Relaxed structures: amorphous Ti36Nb33Al31 oxide

A learned potential made each cell by melting and quenching, and DFT then relaxed it at 0 K.

A cell of the glass, with its volume free (Al11Nb11O68Ti12), relaxed in r2SCAN+rVV10:
102
Lattice="10.7701 0 0 0 10.7701 0 0 0 10.7701" pbc="T T T"
Ti 3.952 7.719 0.005
O 3.188 2.493 0.147
O 2.984 9.249 0.123
Ti 3.206 0.243 0.225
O 9.982 1.518 0.249
O 5.754 3.674 0.188
O 0.554 3.875 0.226
Ti 1.011 5.758 0.177
O 6.815 6.677 0.152
O 8.755 4.528 0.279
O 10.234 9.482 0.535
Al 9.756 3.148 1.025
Al 7.196 4.052 1.052
O 5.412 8.67 1.143
O 1.597 0.893 1.358
Nb 1.897 3.012 1.44
O 4.469 6.386 1.36
O 0.171 6.522 1.511
Ti 10.663 0.035 1.57
O 8.149 2.731 1.719
O 2.473 4.794 1.715
Nb 6.368 7.077 1.999
O 3.88 0.003 2.074
O 6.599 0.615 2.309
O 6.488 4.992 2.43
O 0.065 3.084 2.505
O 8.23 6.526 2.528
Ti 5.596 10.016 2.546
O 1.015 9.697 2.755
O 9.434 0.573 2.884
Al 9.921 6.607 2.885
Al 7.858 1.589 3.049
O 2.743 2.366 2.983
Nb 3.601 5.867 3.074
O 6.901 8.577 3.097
Ti 2.341 0.272 3.306
O 2.177 6.897 3.592
O 5.117 6.983 3.679
Ti 7.784 5.041 3.876
O 9.764 5.124 3.914
O 10.24 7.985 3.923
O 7.654 3.232 4.012
O 3.916 4.381 4.076
Al 1.327 8.403 4.082
O 0.904 1.026 4.235
Al 10.682 3.615 4.202
O 2.706 9.505 4.423
O 5.378 9.849 4.436
Al 3.041 2.895 4.648
Ti 9.983 0.744 4.77
O 8 0.92 4.789
O 3.506 1.067 4.88
O 1.438 3.638 5.038
Ti 6.22 8.116 4.991
O 7.263 6.335 5.086
O 9.806 2.532 5.325
Ti 9.544 8.454 5.62
O 7.794 8.868 5.55
O 5.918 2.64 5.782
Nb 4.038 10.262 5.832
O 0.921 7.882 5.877
Nb 7.739 2.492 5.999
O 10.277 10.135 6.01
O 4.659 8.239 6.16
O 3.298 3.108 6.429
O 8.08 4.31 6.4
O 4.946 5.311 6.58
Al 4.925 3.584 6.813
Al 7.892 6.017 6.84
O 9.424 7.051 6.795
O 0.518 5.08 7.043
O 2.52 10.024 7.014
O 5.178 0.227 7.12
Nb 1.52 3.482 7.173
O 0.819 1.697 7.287
O 6.568 7.187 7.379
Ti 4.556 6.763 7.509
Nb 0.832 6.95 7.486
O 7.804 1.408 7.589
O 2.651 6.79 7.612
Nb 1.077 10.705 7.963
O 5.22 2.767 8.38
O 0.567 8.672 8.528
O 7.959 5.746 8.65
O 2.409 3.756 8.73
Nb 6.196 0.52 8.804
O 9.596 3.264 8.814
O 9.942 10.747 8.786
O 6.767 9.586 8.965
O 4.551 5.356 9.072
Nb 7.039 7.533 9.246
O 4.914 7.809 9.213
Ti 9.08 1.608 9.298
Al 9.3 4.914 9.407
O 10.734 6.025 9.399
O 1.909 0.385 9.482
O 8.73 8.112 9.511
Al 10.04 9.178 9.628
Nb 4.374 3.699 9.761
O 4.745 0.493 10.02
O 7.42 1.404 10.012
O 2.466 6.692 10.468

A cell of the glass, with its volume free (Al9Nb11O65Ti12), relaxed in r2SCAN+rVV10:
97
Lattice="10.7152 0 0 0 10.7152 0 0 0 10.7152" pbc="T T T"
Nb 4.37 6.055 0.278
O 6.307 6.661 0.522
O 4.042 7.778 0.481
O 2.043 2.828 0.656
O 2.179 0.326 0.805
O 6.773 1.623 0.755
O 5.553 4.277 0.883
Nb 8.807 2.496 1.081
Ti 5.912 8.529 1.149
Ti 7.085 5.072 1.232
O 9.036 6.674 1.441
Al 2.209 4.434 1.576
O 4.234 1.978 1.83
O 10.177 3.496 1.823
O 9.139 0.901 1.852
Al 10.172 5.307 1.905
O 4.908 9.96 1.866
O 3.652 5.47 2.027
O 7.419 8.803 1.993
O 1.128 5.758 2.24
Nb 2.47 1.398 2.316
O 10.317 9.093 2.295
O 7.62 3.477 2.408
Ti 5.779 2.616 2.492
Al 8.916 8.138 2.545
Al 10.137 10.656 2.938
O 5.089 7.614 2.992
O 2.046 3.272 3.093
O 0.736 1.079 3.218
O 6.902 5.72 3.173
O 2.531 8.442 3.211
Al 1.852 6.861 3.438
Nb 4.127 9.357 3.419
O 5.092 3.878 3.621
O 3.263 0.367 3.693
O 6.465 1.392 3.701
O 9.563 5.381 3.674
Nb 4.952 5.79 3.75
Al 7.98 4.834 4.319
O 9.545 2.627 4.438
O 3.102 6.025 4.442
O 9.044 8.055 4.36
O 9.003 10.707 4.39
Nb 0.663 2.836 4.49
Ti 7.96 1.63 4.711
O 0.88 6.804 4.92
Al 9.862 6.61 5.038
O 5.168 9.691 5.035
O 7.346 3.465 5.265
O 0.996 4.309 5.52
O 5.439 6.113 5.508
O 0.459 9.709 5.562
Ti 9.295 9.404 5.729
O 1.24 1.685 5.82
O 8.358 5.899 5.824
Al 2.062 5.68 5.862
Nb 4.976 0.266 6.412
O 7.659 1.157 6.441
O 5.247 2.137 6.458
O 3.185 0.18 6.699
O 9.947 7.626 6.758
Nb 1.214 0.078 6.897
O 3.458 4.963 6.896
O 7.921 8.916 6.881
Ti 6.805 2.994 7.024
Ti 5.173 5.88 7.346
O 9.955 0.217 7.352
Ti 8.132 6.908 7.406
O 1.593 6.274 7.547
O 8.767 3.147 7.748
O 6.406 4.666 7.663
O 6.3 7.341 7.814
O 1.683 9.143 7.846
O 5.719 10.208 7.89
Ti 0.651 7.741 8.002
Ti 8.787 1.293 8.281
O 0.733 3.975 8.626
O 9.146 5.745 8.553
Al 7.024 9.05 8.556
O 1.371 0.989 8.742
O 6.719 2.031 8.74
Nb 2.51 4.687 8.681
O 3.279 3.046 8.911
O 4.243 5.898 9.041
O 7.915 10.631 9.136
Ti 9.716 4.05 9.219
O 8.277 7.893 9.241
O 4.306 0.815 9.834
O 0.234 7.714 9.758
O 9.504 2.163 9.933
Nb 6.183 0.701 9.971
Nb 2.561 1.531 10.005
Ti 9.471 6.826 10.203
O 6.162 9.398 10.214
O 2.512 5.188 10.573
O 8.127 4.221 10.69
O 10.381 5.216 10.676

A cell of the glass, with its volume free (Al11Nb11O68Ti12), relaxed in r2SCAN+rVV10:
102
Lattice="10.9096 0 0 0 10.9096 0 0 0 10.9096" pbc="T T T"
O 2.117 0.688 0.003
O 1.446 4.794 0.169
Al 5.808 5.855 0.158
Al 1.815 8.095 0.581
O 9.774 5.435 0.733
O 7.608 3.691 0.882
Ti 3.137 5.249 0.959
Nb 10.164 9.755 0.96
O 4.31 1.007 1.143
Ti 8.674 2.006 1.239
O 0.508 2.627 1.226
O 5.063 4.486 1.151
Nb 7.081 8.429 1.207
Al 0.144 4.386 1.417
O 7.049 6.364 1.408
O 1 9.402 1.448
O 7.299 1.004 1.467
O 5.74 9.633 1.496
O 2.362 6.793 1.624
O 9.204 8.092 1.627
Nb 2.079 1.73 1.651
O 9.795 0.446 1.786
Al 8.319 5.096 1.762
O 3.033 3.275 2.037
Al 5.74 0.417 2.141
O 9.443 3.671 2.519
O 5.691 2.106 2.993
Nb 4.931 3.898 3
O 0.724 5.106 2.961
O 3.684 5.415 3.072
O 7.538 8.896 3.093
O 1.797 1.018 3.336
O 8.722 5.927 3.392
Ti 9.067 7.826 3.505
O 6.368 4.809 3.7
Ti 2.133 6.15 3.704
O 1.984 7.944 3.927
O 10.46 8.845 3.857
O 5.693 10.748 3.936
Nb 10.05 4.449 4.287
O 5.651 7.461 4.595
O 0.146 2.977 4.679
Al 1.014 1.494 4.84
O 4.309 3.067 4.757
Ti 6.553 9.072 4.776
Ti 6.872 6.16 4.942
Nb 5.413 1.575 4.961
Nb 1.031 9.016 5.149
O 10.682 6.067 5.221
O 8.032 7.693 5.168
O 8.219 10.548 5.299
O 0.098 0.096 5.426
O 2.54 5.614 5.443
O 8.691 4.033 5.468
O 2.541 10.13 5.482
O 6.862 2.097 5.927
O 2.023 1.82 6.256
O 4.547 0.678 6.37
O 1.467 7.768 6.449
O 6.192 9.541 6.443
O 6.426 5.372 6.502
O 10.23 8.872 6.459
Nb 9.392 10.678 6.585
Al 8.164 2.922 6.704
Ti 10.304 7.01 6.771
Nb 2.622 0.298 7.036
O 8.871 6.091 7.226
O 9.38 1.703 7.288
Nb 2.272 6.041 7.272
O 3.85 9.232 7.816
Ti 5.225 10.29 7.763
O 2.093 4.412 8.091
Ti 7.267 5.834 8.088
O 3.707 6.763 8.131
O 8.454 9.846 8.07
O 1.277 10.624 8.149
O 0.45 6.453 8.174
O 6.53 7.459 8.168
O 8.082 3.601 8.327
O 3.834 0.72 8.663
Al 9.765 2.75 8.903
O 0.531 2.124 9.205
Ti 7.599 8.693 9.16
O 10.503 4.344 9.337
O 5.889 9.701 9.324
Ti 4.388 8.032 9.409
O 8.722 7.113 9.52
Al 1.36 3.723 9.551
Al 0.89 0.479 9.676
O 6.612 5.04 9.716
O 5.879 2.29 9.88
Al 7.285 3.364 10.023
Ti 10.282 6.233 9.951
O 3.042 3.08 10.189
O 10.459 10.418 10.179
Nb 4.195 1.671 10.254
O 8.777 2.145 10.282
O 3.124 8.639 10.433
O 4.055 6.147 10.596
O 0.406 7.528 10.599
O 5.98 7.654 10.608
O 8.09 9.438 10.853

A cell of the glass, with its volume free (Al11Nb11O68Ti12), relaxed in r2SCAN+rVV10:
102
Lattice="10.8965 0 0 0 10.8965 0 0 0 10.8965" pbc="T T T"
O 7.93 9.519 0.133
Al 10.613 1.188 0.177
O 2.031 3.866 0.163
O 8.796 1.678 0.381
O 7.383 4.368 0.39
O 4.943 5.814 0.596
Nb 3.778 4.13 0.729
O 3.153 8.112 0.78
Nb 6.787 0.204 0.908
Al 9.081 6.081 0.912
O 10.382 10.465 0.931
O 5.236 10.144 1.199
O 10.146 7.469 1.275
O 9.846 4.38 1.457
Nb 1.359 7.184 1.591
Al 1.995 1.287 1.676
Ti 9.413 9.271 1.655
Ti 6.436 5.18 1.751
Al 3.745 9.452 1.829
O 0.367 1.993 1.854
O 3.283 2.451 1.944
O 2.587 5.645 2.131
O 6.544 1.595 2.178
O 4.95 4.077 2.3
O 7.956 6.169 2.308
O 1.092 8.808 2.426
O 7.9 10.235 2.41
O 2.745 10.802 2.488
Ti 10.304 3.283 2.909
O 7.107 3.989 3.217
O 5.804 6.407 3.215
Al 4.276 2.862 3.359
O 3.833 8.75 3.434
O 9.058 2.167 3.526
O 0.738 6.599 3.452
O 9.609 9.045 3.583
Ti 7.243 2.148 3.753
Al 0.261 8.296 4.047
O 0.725 3.817 4.096
Nb 2.285 5.444 4.083
Al 7.981 9.735 4.169
Al 2.775 10.136 4.196
O 9.36 4.776 4.322
Ti 5.149 7.638 4.349
O 6.457 8.803 4.346
O 3.15 3.742 4.374
Nb 7.45 5.638 4.406
O 5.343 2.102 4.507
O 1.529 1.239 4.705
O 3.401 6.634 4.786
O 7.513 0.509 4.864
O 1.369 9.386 4.99
O 8.431 6.998 5.114
O 3.906 10.631 5.341
Nb 1.704 2.663 5.708
O 5.968 6.264 5.662
O 10.862 7.507 5.685
O 7.237 4.107 5.75
Ti 10.432 4.936 5.774
Al 4.632 1.156 5.877
O 1.47 5.177 5.972
O 8.47 9.433 5.965
O 3.355 2.254 6.419
O 10.536 3.265 6.46
Ti 9.253 7.846 6.64
Ti 1.094 8.827 6.813
Nb 7.602 0.103 6.862
O 4.008 4.951 6.944
Nb 5.919 4.606 7.015
O 5.87 0.724 7.053
O 9.563 5.752 7.245
O 2.306 7.545 7.252
O 8.847 1.35 7.354
O 1.189 2.044 7.698
O 10.449 8.803 7.725
Nb 2.599 5.803 7.754
O 5.67 3.027 7.905
O 1.897 10.082 7.968
O 8.111 7.471 8.128
Ti 10.146 2.328 8.228
O 7.423 9.884 8.384
O 1.177 4.765 8.498
O 6.683 5.434 8.472
O 8.704 3.578 8.834
Ti 8.49 5.661 8.793
Nb 1.855 0.734 8.929
O 3.644 1.139 8.989
O 10.63 0.777 9.225
Al 5.186 1.95 9.203
O 3.417 6.185 9.38
Nb 7.243 8.433 9.622
O 5.434 8.184 9.846
O 6.302 1.015 10.194
O 10.709 2.956 10.162
Ti 0.67 4.714 10.212
O 9.736 5.382 10.2
O 4.676 3.204 10.394
O 7.933 6.867 10.521
Al 4.224 7.161 10.585
Ti 8.843 3.392 10.762
O 1.138 6.419 10.791
O 1.638 0.826 10.888

A cell of the glass, with its volume free (Al9Nb11O65Ti12), relaxed in r2SCAN+rVV10:
97
Lattice="10.7786 0 0 0 10.7786 0 0 0 10.7786" pbc="T T T"
Ti 10.253 7.383 0.132
Al 2.927 1.538 0.181
O 3.624 8.236 0.38
Al 4.232 3.845 0.618
O 9.362 3.493 0.674
Al 6.792 10.757 0.676
O 8.299 9.917 0.828
Ti 9.957 10.448 0.78
Nb 7.525 3.609 1.03
Nb 2.53 6.564 1.049
O 5.156 10.153 1.086
O 2.442 0.315 1.447
O 10.464 1.364 1.353
O 7.329 1.569 1.414
O 3.006 2.926 1.487
O 7.865 5.447 1.497
O 5.562 3.989 1.718
O 10.069 7.382 1.876
Nb 3.442 9.633 1.867
O 1.798 5.293 2.142
O 1.924 8.248 2.162
O 10.579 9.989 2.499
O 4.051 6.775 2.586
Al 2.225 3.712 2.828
Al 0.315 8.376 2.9
O 7.484 3.481 3.17
O 7.017 7.473 3.152
Ti 0.252 1.059 3.315
Ti 7.466 1.379 3.309
Nb 7.565 5.706 3.33
O 7.249 10.332 3.299
O 5.566 1.636 3.368
O 0.999 2.68 3.447
O 3.778 9.794 3.647
Ti 5.369 3.392 3.709
O 3.674 4.262 3.748
O 9.35 1.26 4.207
O 5.952 5.222 4.338
Nb 4.205 6.261 4.301
Ti 6.8 8.91 4.342
O 1.348 0.136 4.433
O 8.937 5.904 4.514
O 0.151 7.883 4.567
O 5.198 7.82 4.893
O 2.483 6.431 5.029
Al 2.889 10.415 5.029
O 7.192 1.804 5.179
O 8.294 8.497 5.331
O 5.728 10.018 5.523
O 4.959 2.922 5.552
Nb 9.7 7.315 5.778
O 3.688 0.896 6.024
Ti 8.841 1.459 6.099
Nb 5.741 1.059 6.173
O 2.248 3.864 6.197
O 3.122 9.282 6.381
Ti 1.724 5.544 6.469
O 10.667 5.537 6.48
O 9.045 3.115 6.588
O 4.549 6.409 6.729
Ti 4.783 8.467 6.741
O 10.052 0.31 6.939
Ti 3.556 2.83 6.93
O 7.404 0.518 7.188
O 10.414 8.194 7.288
O 8.401 6.032 7.445
O 6.598 8.32 7.383
Al 9.496 4.57 7.455
O 5.305 1.962 7.799
Ti 3.024 0.006 7.956
O 2.516 1.729 7.966
O 5.016 10.138 7.951
O 2.232 6.023 8.108
O 4.139 4.121 8.18
Nb 10.321 9.873 8.305
O 1.422 10.003 8.307
Al 6.908 10.035 8.442
Nb 4.146 5.934 8.497
O 4.034 7.99 8.622
Nb 7.482 7.184 8.711
O 8.517 9.219 8.665
O 10.14 3.752 8.886
O 6.04 6.13 9.168
Al 5.844 2.091 9.445
O 9.916 0.718 9.677
O 3.447 0.041 9.828
O 6.595 0.534 9.776
O 6.359 8.781 9.843
Ti 4.615 9.227 9.889
O 8.773 6.815 10.04
O 6.896 3.36 10.069
Nb 10.463 2.468 10.227
O 1.48 2.327 10.279
O 4.415 2.407 10.385
O 10.673 9.106 10.383
O 1.118 6.616 10.616
O 3.694 5.417 10.713

A cell of the glass, with its volume free (Al11Nb11O68Ti12), relaxed in r2SCAN+rVV10:
102
Lattice="10.798 0 0 0 10.798 0 0 0 10.798" pbc="T T T"
O 0.206 5.501 0.224
Al 6.901 7.46 0.237
O 2.661 0.997 0.254
Al 3.083 2.764 0.299
O 1.48 3.516 0.348
O 3.715 4.525 0.323
O 4.944 10.143 0.265
Ti 2.133 5.482 0.65
O 9.914 7.959 0.785
Ti 3.938 8.637 0.846
O 5.938 3.374 1.049
O 2.141 9.172 1.064
Al 1.313 0.036 1.154
O 8.546 3.592 1.337
O 10.674 1.102 1.679
O 7.3 7.929 1.916
O 3.545 2.682 2.049
Ti 4.761 4.462 1.986
O 5.733 5.888 2.162
O 2.748 5.595 2.368
Nb 9.169 8.453 2.379
O 5.115 0.394 2.543
O 4.22 8.108 2.529
O 2.117 0.282 2.84
O 8.286 10.176 2.797
O 7.694 1.587 2.913
O 10.694 9.664 2.853
Al 8.169 3.275 2.996
Nb 9.622 0.855 3.146
Nb 3.562 1.285 3.28
Ti 5.875 7.598 3.366
Ti 6.531 0.192 3.627
O 9.482 7.35 3.812
O 9.651 2.734 3.903
O 5.007 3.956 3.914
Ti 2.971 6.556 3.95
O 6.203 9.236 4.045
O 1.714 7.873 4.156
O 7.624 4.155 4.358
O 4.7 6.57 4.548
O 7.038 6.624 4.52
Ti 0.764 9.326 4.557
O 2.959 2.323 4.743
O 5.256 1.254 4.825
Al 6.103 5.137 4.814
O 10.118 0.184 4.889
O 2.466 5.263 5.057
Al 8.563 6.949 5.299
Al 9.193 3.811 5.41
O 7.505 0.375 5.475
Ti 4.508 2.963 5.495
O 2.059 10.187 5.497
O 0.146 3.748 5.999
O 10.467 8.748 6.001
O 8.983 5.482 6.131
O 8.054 8.377 6.249
O 5.592 4.44 6.385
Nb 9.027 10.193 6.385
O 4.588 10.068 6.536
Nb 1.48 4.776 6.63
Nb 5.972 0.379 6.809
O 0.775 6.445 6.825
O 8.39 3.184 6.89
O 3.282 3.573 6.967
O 5.363 2.146 7.139
Ti 2.744 9.698 7.08
O 3.075 7.86 7.289
O 9.962 0.246 7.659
Al 0.194 7.9 7.665
O 7.461 10.206 7.724
O 7.277 6.295 7.852
O 1.091 9.438 7.946
Nb 8.216 4.633 8.025
O 5.577 8.127 8.145
Ti 7.54 8.098 8.101
O 2.56 0.516 8.235
Nb 4.717 3.771 8.254
O 9.344 7.944 8.443
O 1.522 4.448 8.595
O 4.23 5.528 8.624
Al 0.646 0.286 8.718
O 9.907 5.296 8.684
O 5.453 0.293 8.827
Nb 4.096 7.421 8.839
O 0.434 2.01 9.147
O 6.569 3.845 9.084
O 0.678 7.464 9.366
O 3.221 9.194 9.508
Ti 3.745 0.379 9.642
O 4.057 2.479 9.564
O 8.947 3.359 9.588
Nb 0.195 3.728 9.692
O 7.304 8.891 10.013
Ti 9.862 6.698 10.111
Al 6.484 10.439 10.14
Al 1.534 8.728 10.203
O 0.621 10.289 10.317
O 8.073 6.302 10.446
O 7.349 1.088 10.685
O 2.741 7.049 10.679
O 5.16 7.456 10.69
Nb 7.438 2.932 10.776
